Relaxed point defects in S2SeBe3 (Cmc21)

Each is one defect in a periodic cell, named by the atoms that it adds and removes. Nearby atoms may have rearranged, and its site needn't be the most stable one. Unless it was free, the lattice is the bulk crystal's, which may come from another functional.

P in place of one S atom (Be36PS23Se12, charge +1, atomic moments summing to 1.2 μB), relaxed in r2SCAN:
72
Lattice="10.5077 0 0 0 0 11.5475 5.2539 -9.0955 5.7738" pbc="T T T"
Be 8.675 -0.973 0.765
Be 1.843 -1.029 0.853
Se 10.512 -4.057 2.875
S 3.485 -4.038 2.883
S 7.027 -4.03 2.881
S 1.771 -1.017 2.926
Se 5.253 -1.035 2.876
S 8.734 -1.003 2.884
Be 5.263 -4.974 3.528
Be 8.692 -5.09 3.622
Be 12.33 -5.094 3.636
Be 7.073 -2.063 3.643
Be 10.496 -1.943 3.554
Be 3.451 -2.072 3.656
P 6.999 -8.146 5.679
Se 10.478 -8.085 5.745
S 13.968 -8.102 5.764
Se 5.274 -5.052 5.752
S 8.729 -5.072 5.763
S 12.274 -5.069 5.767
S 3.497 -2.055 5.773
S 7.025 -2.037 5.768
Se 10.501 -2.006 5.766
Be 10.513 -4.118 6.438
Be 5.257 -1.098 6.43
Be 5.17 -7.135 6.496
Be 12.316 -7.019 6.544
Be 3.42 -4.013 6.54
Be 7.076 -3.997 6.537
Be 1.819 -0.983 6.513
Be 8.681 -0.974 6.529
Be 8.781 -6.972 6.605
S 1.777 -1.009 8.63
Se 5.256 -1.032 8.648
Se 5.245 -7.095 8.672
S 8.737 -7.057 8.68
S 12.273 -7.063 8.654
Se 10.51 -4.057 8.653
S 3.483 -4.037 8.655
S 7.027 -4.026 8.655
S 8.736 -0.999 8.654
Be 10.516 -8.016 9.323
Be 5.263 -4.953 9.319
Be 10.514 -1.923 9.298
Be 7.078 -8.129 9.432
Be 13.932 -8.136 9.423
Be 8.688 -5.071 9.422
Be 12.328 -5.092 9.418
Be 3.437 -2.054 9.407
Be 7.076 -2.055 9.413
S 7.029 -8.094 11.54
Se 10.511 -8.068 11.532
S 13.986 -8.099 11.541
S 12.28 -5.06 11.542
Se 5.257 -5.024 11.53
S 8.745 -5.044 11.538
S 3.487 -2.031 11.539
S 7.028 -2.032 11.541
Se 10.518 -1.958 11.525
Be 5.243 -7.16 12.19
Be 10.518 -4.124 12.209
Be 5.259 -1.112 12.213
Be 8.698 -7.023 12.278
Be 12.325 -7.036 12.3
Be 3.425 -4.013 12.311
Be 7.076 -4.002 12.304
Se 5.241 -7.092 14.402
S 12.278 -7.061 14.427
S 8.755 -7.045 14.39
Be 7.104 -8.103 15.106
Be 10.505 -8.004 15.061
Be 13.94 -8.125 15.176

P in place of one S atom (Be36PS23Se12, charge +3), loosely relaxed in r2SCAN:
72
Lattice="10.5077 0 0 0 0 11.5475 5.2539 -9.0955 5.7738" pbc="T T T"
Be 8.59 -0.808 0.81
Be 1.996 -1.426 0.953
S 3.507 -4.085 2.912
S 7.028 -4.042 2.923
Se 10.51 -4.048 2.867
S 1.822 -1.049 2.904
Se 5.274 -1.036 2.889
S 8.736 -0.985 2.882
Be 10.489 -1.914 3.522
Be 5.276 -4.931 3.643
Be 8.681 -5.081 3.653
Be 12.325 -5.084 3.685
Be 3.508 -2.11 3.669
Be 7.082 -2.061 3.667
Se 10.495 -1.975 5.727
Se 10.381 -8.094 5.75
S 13.725 -7.988 5.816
Se 5.229 -4.962 5.823
S 8.714 -5.031 5.784
S 12.221 -5.014 5.798
S 3.527 -2.051 5.752
S 7.036 -2.03 5.784
Be 5.275 -1.105 6.445
Be 1.862 -1.023 6.398
Be 4.961 -7.021 6.456
Be 10.496 -4.049 6.454
Be 8.679 -0.968 6.519
Be 12.148 -6.95 6.583
Be 3.398 -3.983 6.563
Be 7.061 -3.971 6.589
Be 9.022 -6.791 6.701
S 1.861 -1.11 8.492
Se 5.257 -7.121 8.623
S 8.718 -0.987 8.647
S 8.762 -7.038 8.686
S 12.247 -7.045 8.687
S 3.503 -4.081 8.683
S 7.024 -4.039 8.699
Se 10.51 -4.009 8.704
Se 5.278 -1.041 8.666
Be 10.542 -1.865 9.156
Be 7.086 -8.123 9.346
Be 5.273 -5.007 9.334
Be 13.929 -8.114 9.409
Be 10.527 -8.022 9.35
Be 8.697 -5.052 9.428
Be 12.322 -5.084 9.419
Be 3.495 -2.128 9.374
Be 7.086 -2.076 9.435
Se 10.677 -1.193 11.341
S 7.071 -8.121 11.485
Se 10.536 -8.078 11.548
S 8.745 -5.052 11.546
S 3.579 -2.114 11.528
S 14.003 -8.09 11.56
Se 5.305 -5.087 11.605
S 12.311 -5.058 11.552
S 7.09 -2.035 11.565
Be 5.304 -7.226 11.978
Be 5.31 -1.113 12.248
Be 12.341 -7.05 12.314
Be 8.722 -7.05 12.251
Be 10.528 -4.59 12.354
Be 3.491 -4.079 12.354
Be 7.103 -3.995 12.363
S 8.789 -7.035 14.373
S 12.254 -7.039 14.433
Se 5.268 -7.208 14.721
Be 7.332 -8.307 14.885
Be 10.511 -8.017 15.072
Be 13.774 -8.163 15.248
P 6.258 -8.154 16.704

P in place of one S atom (Be36PS23Se12, charge +2, atomic moments summing to 0.6 μB), loosely relaxed in r2SCAN:
72
Lattice="10.5077 0 0 0 0 11.5475 5.2539 -9.0955 5.7738" pbc="T T T"
Be 8.601 -0.835 0.789
Be 2.053 -1.175 0.926
S 3.489 -4.06 2.9
Se 10.493 -4.065 2.867
S 7.019 -4.037 2.905
S 1.804 -1.029 2.923
Se 5.265 -1.034 2.88
S 8.723 -0.982 2.875
Be 10.478 -1.921 3.508
Be 8.659 -5.112 3.636
Be 5.262 -4.991 3.564
Be 12.322 -5.092 3.659
Be 3.487 -2.099 3.667
Be 7.072 -2.066 3.654
P 6.481 -8.47 5.535
Se 10.426 -8.091 5.748
Se 10.487 -1.985 5.718
S 13.807 -8.012 5.774
Se 5.255 -5.067 5.777
S 8.716 -5.052 5.776
S 12.235 -5.029 5.781
S 3.517 -2.066 5.757
S 7.021 -2.047 5.772
Be 10.5 -4.065 6.438
Be 5.263 -1.11 6.433
Be 1.844 -1.009 6.427
Be 5.07 -7.149 6.486
Be 3.429 -4.023 6.538
Be 8.666 -0.967 6.507
Be 12.218 -6.97 6.556
Be 7.044 -4.001 6.56
Be 9.03 -6.813 6.706
S 1.815 -1.064 8.517
S 8.717 -0.981 8.632
Se 5.228 -7.102 8.664
S 8.74 -7.045 8.691
S 12.243 -7.048 8.669
S 3.487 -4.059 8.662
S 7.014 -4.034 8.677
Se 10.498 -4.023 8.684
Se 5.263 -1.036 8.653
Be 10.527 -1.871 9.157
Be 10.515 -8.019 9.345
Be 5.253 -4.985 9.332
Be 7.05 -8.119 9.398
Be 13.916 -8.112 9.425
Be 8.682 -5.057 9.422
Be 12.316 -5.084 9.404
Be 3.461 -2.092 9.369
Be 7.081 -2.063 9.413
Se 10.631 -1.422 11.397
S 7.023 -8.105 11.509
Se 10.502 -8.076 11.549
S 13.975 -8.094 11.542
S 8.732 -5.062 11.547
S 12.299 -5.061 11.539
S 3.57 -2.09 11.523
S 7.081 -2.033 11.547
Se 5.28 -5.051 11.561
Be 5.251 -7.19 12.179
Be 5.304 -1.12 12.228
Be 8.671 -7.071 12.294
Be 12.325 -7.061 12.308
Be 10.521 -4.564 12.339
Be 3.473 -4.05 12.341
Be 7.078 -3.996 12.343
Se 5.216 -7.116 14.428
S 8.703 -7.08 14.426
S 12.236 -7.049 14.428
Be 7.083 -8.243 15.025
Be 10.477 -8.011 15.065
Be 13.873 -8.111 15.18

P in place of one S atom (Be72PS47Se24, charge -1), relaxed in r2SCAN:
144
Lattice="0 -12.1273 5.7738 10.5077 6.0637 5.7738 -10.5077 6.0637 5.7738" pbc="T T T"
Se -0.001 -4.065 2.879
S -1.769 -0.998 2.884
S 1.77 -1.011 2.904
S -3.487 2.033 2.886
Se -0.012 2.007 2.894
S 3.493 2.04 2.904
Be 0.008 -1.935 3.543
Be -1.814 0.979 3.644
Be 1.821 0.973 3.625
Se -0.014 -8.053 5.766
S -1.773 -5.058 5.771
S 1.771 -5.063 5.769
S -3.483 -2.033 5.771
Se -0.001 -2 5.769
S 3.483 -2.032 5.776
Se -5.249 1.026 5.764
S -1.771 0.998 5.776
S 1.772 0.999 5.772
Se 5.253 1.03 5.769
S -7.017 4.009 5.772
S -3.481 4.03 5.769
S 3.482 4.031 5.776
S 7.022 4.029 5.769
Se 0.001 4.062 5.769
Be 0.026 -10.211 6.422
Be 0.001 -4.126 6.427
Be -5.252 -1.093 6.43
Be 5.254 -1.095 6.429
Be 0.003 1.936 6.429
Be -5.265 4.976 6.418
Be 5.254 4.968 6.428
Be -1.813 -7.034 6.525
Be 1.821 -7.05 6.518
Be -3.431 -4.002 6.53
Be 3.431 -4.004 6.528
Be -1.821 -0.973 6.53
Be 1.82 -0.969 6.529
Be -7.069 2.062 6.526
Be -3.432 2.06 6.528
Be 3.43 2.058 6.529
Be 7.074 2.06 6.528
Be -8.681 5.126 6.524
Be -1.821 5.09 6.527
Be 1.82 5.091 6.53
Be 8.699 5.096 6.518
Se 0.001 -4.064 8.649
S -7.016 -4.027 8.636
Se 5.253 -1.03 8.65
Se 0.001 8.061 8.649
Se -5.259 -7.091 8.65
S -1.773 -7.06 8.66
S 1.772 -7.066 8.658
Se 5.256 -7.091 8.653
S -3.479 -4.028 8.656
S 3.481 -4.032 8.657
S 7.023 -4.029 8.657
S -8.737 -1.005 8.658
Se -5.252 -1.03 8.65
S -1.77 -0.998 8.658
S 1.772 -0.999 8.66
S 8.733 -0.998 8.657
S -7.024 2.03 8.66
S -3.483 2.035 8.657
Se 0 2 8.651
S 3.483 2.033 8.66
S 7.026 2.034 8.657
Se -5.257 5.034 8.65
Se 5.256 5.032 8.65
S -1.773 5.064 8.656
S 1.772 5.063 8.657
S -3.479 8.097 8.659
S 3.482 8.094 8.657
Be -0.002 -8.01 9.317
Be -5.262 -4.961 9.324
Be 5.255 -4.97 9.317
Be -0.001 -1.94 9.317
Be -5.254 1.093 9.316
Be 5.256 1.095 9.317
Be -0.002 4.127 9.316
Be -5.26 7.165 9.317
Be 5.253 7.159 9.317
Be -3.44 -8.119 9.413
Be 3.436 -8.132 9.417
Be -1.822 -5.092 9.416
Be 1.82 -5.099 9.414
Be -7.074 -2.074 9.425
Be -3.434 -2.059 9.417
Be 3.434 -2.062 9.417
Be 7.075 -2.061 9.417
Be -8.687 0.966 9.414
Be -1.823 0.973 9.417
Be 1.82 0.973 9.422
Be 8.689 0.971 9.416
Be -7.084 4.007 9.418
Be -3.44 4.009 9.414
Be 3.435 4.006 9.417
Be 7.081 4.008 9.414
Be -1.82 7.038 9.416
Be 1.821 7.037 9.417
P -8.737 -5.065 11.545
S -1.764 -5.066 11.544
S 1.771 -5.065 11.545
S 8.716 -5.061 11.547
Se -5.237 -5.026 11.54
Se 5.247 -5.034 11.538
S -7.008 -2.016 11.545
S -3.48 -2.032 11.545
Se -0.002 -2.004 11.534
S 3.485 -2.036 11.541
S 7.023 -2.033 11.544
Se -5.253 1.037 11.538
S -1.774 0.999 11.541
S 1.771 0.999 11.543
Se 5.258 1.031 11.535
S -3.482 4.03 11.545
S 3.484 4.034 11.542
Se -0.002 4.067 11.533
S -1.776 7.057 11.545
S 1.771 7.06 11.545
Se -0.002 10.108 11.54
Be 0.001 -4.129 12.204
Be -5.258 -1.091 12.2
Be 5.255 -1.095 12.206
Be -0.006 1.942 12.208
Be -0.006 8.007 12.198
Be -7.108 -4.018 12.298
Be -3.435 -4.012 12.297
Be 3.433 -4.006 12.304
Be 7.075 -4.01 12.3
Be -1.821 -0.972 12.306
Be 1.82 -0.979 12.307
Be -3.435 2.06 12.304
Be 3.439 2.062 12.307
Be -1.822 5.092 12.304
Be 1.82 5.092 12.306
S -1.766 -0.997 14.431
S 1.772 -1.008 14.409
Se -0.004 2.003 14.406
Be 0.013 -1.932 15.098
Be -0.002 4.112 15.098
Be -3.427 -2.056 15.188
Be 3.421 -2.054 15.198
Be -1.809 0.98 15.198
Be 1.827 0.969 15.23

P in place of one S atom (Be72PS47Se24, atomic moments summing to 0.6 μB), relaxed in r2SCAN:
144
Lattice="0 -12.1273 5.7738 10.5077 6.0637 5.7738 -10.5077 6.0637 5.7738" pbc="T T T"
Se -0.002 -4.067 2.879
S -1.772 -1.003 2.89
S 1.761 -1.013 2.909
S -3.48 2.033 2.887
Se 0.004 2 2.895
S 3.485 2.055 2.916
Be -0.002 -1.944 3.556
Be 1.834 0.96 3.649
Be -1.826 0.964 3.651
Se 0.019 -8.065 5.761
S -1.768 -5.067 5.771
S 1.771 -5.053 5.77
S -3.484 -2.033 5.77
Se -0.006 -2.002 5.774
S 3.481 -2.028 5.774
Se -5.255 1.032 5.761
S -1.776 1 5.774
S 1.77 0.999 5.775
Se 5.25 1.032 5.767
S -7.04 4.016 5.768
S -3.498 4.038 5.773
S 3.482 4.037 5.783
S 7.022 4.029 5.771
Se -0.005 4.068 5.768
Be -0.001 -4.125 6.432
Be -5.254 -1.093 6.427
Be 5.253 -1.093 6.431
Be -0.002 1.939 6.43
Be -5.284 4.971 6.429
Be 5.255 4.968 6.435
Be -0.058 -10.14 6.492
Be -1.823 -7.032 6.535
Be 1.831 -7.016 6.535
Be -3.436 -4.005 6.528
Be 3.436 -3.997 6.53
Be -1.825 -0.973 6.533
Be 1.818 -0.972 6.533
Be -7.082 2.053 6.527
Be -3.441 2.064 6.529
Be 3.431 2.061 6.535
Be 7.073 2.056 6.53
Be -1.833 5.093 6.531
Be 1.818 5.095 6.536
Be 8.689 5.075 6.534
Be -8.729 5.074 6.555
Se -5.256 -7.094 8.648
S -7.014 -4.017 8.62
Se -5.253 -1.026 8.647
Se -0.002 2 8.648
Se -0.006 8.063 8.648
S -1.771 -7.064 8.658
S 1.771 -7.058 8.662
Se 5.255 -7.09 8.655
Se -0.003 -4.065 8.652
S -3.485 -4.03 8.656
S 3.485 -4.031 8.658
S 7.033 -4.031 8.66
S -8.735 -1.001 8.655
S -1.774 -0.998 8.658
S 1.77 -1.002 8.659
Se 5.259 -1.035 8.65
S 8.741 -1.004 8.658
S -7.027 2.03 8.657
S -3.483 2.037 8.656
S 3.483 2.033 8.66
S 7.027 2.029 8.657
Se -5.263 5.036 8.652
Se 5.255 5.032 8.653
S -1.777 5.063 8.657
S 1.768 5.063 8.66
S -3.488 8.098 8.656
S 3.48 8.092 8.654
Be 0.002 -7.992 9.324
Be -5.267 -4.963 9.304
Be 5.259 -4.968 9.315
Be -0.004 -1.939 9.315
Be -5.253 1.097 9.313
Be 5.256 1.091 9.312
Be -0.004 4.126 9.315
Be -5.257 7.162 9.321
Be 5.251 7.158 9.315
Be -3.439 -8.12 9.419
Be 3.434 -8.113 9.436
Be -1.826 -5.089 9.415
Be 1.821 -5.087 9.417
Be -7.071 -2.061 9.412
Be -3.436 -2.057 9.414
Be 3.436 -2.06 9.413
Be 7.08 -2.062 9.417
Be -8.688 0.97 9.414
Be -1.823 0.974 9.415
Be 1.82 0.971 9.415
Be 8.69 0.968 9.416
Be -7.081 3.999 9.421
Be -3.44 4.006 9.416
Be 3.433 4.006 9.415
Be 7.074 4 9.417
Be -1.824 7.034 9.414
Be 1.816 7.036 9.414
P -8.636 -5.106 11.5
S -1.792 -5.064 11.543
S 1.768 -5.065 11.544
S 8.755 -5.076 11.544
Se -5.308 -5.025 11.532
Se 5.262 -5.036 11.537
S -7.008 -1.982 11.545
S -3.487 -2.028 11.543
Se -0.007 -2.004 11.532
S 3.487 -2.038 11.536
S 7.035 -2.037 11.546
Se -5.248 1.048 11.536
S -1.773 1 11.541
S 1.774 0.997 11.536
Se 5.259 1.025 11.53
S -3.484 4.033 11.545
S 3.484 4.036 11.537
Se -0.002 4.063 11.535
S -1.778 7.055 11.543
S 1.764 7.056 11.542
Se -0.015 10.1 11.538
Be -0.008 -4.125 12.203
Be -5.246 -1.067 12.205
Be 5.254 -1.097 12.202
Be 0.002 1.936 12.195
Be -0.01 7.991 12.201
Be -3.452 -3.993 12.305
Be 3.434 -4.004 12.303
Be 7.078 -4.005 12.31
Be -1.821 -0.97 12.302
Be 1.82 -0.982 12.291
Be -3.43 2.066 12.302
Be 3.441 2.065 12.287
Be -1.823 5.089 12.302
Be 1.82 5.089 12.3
Be -7.109 -3.904 12.353
S -1.768 -1 14.43
S 1.771 -1.015 14.398
Se 0.007 1.998 14.411
Be 0.007 -1.937 15.087
Be 0.007 4.114 15.08
Be -3.433 -2.056 15.189
Be 3.422 -2.06 15.186
Be -1.806 0.973 15.182
Be 1.844 0.961 15.16
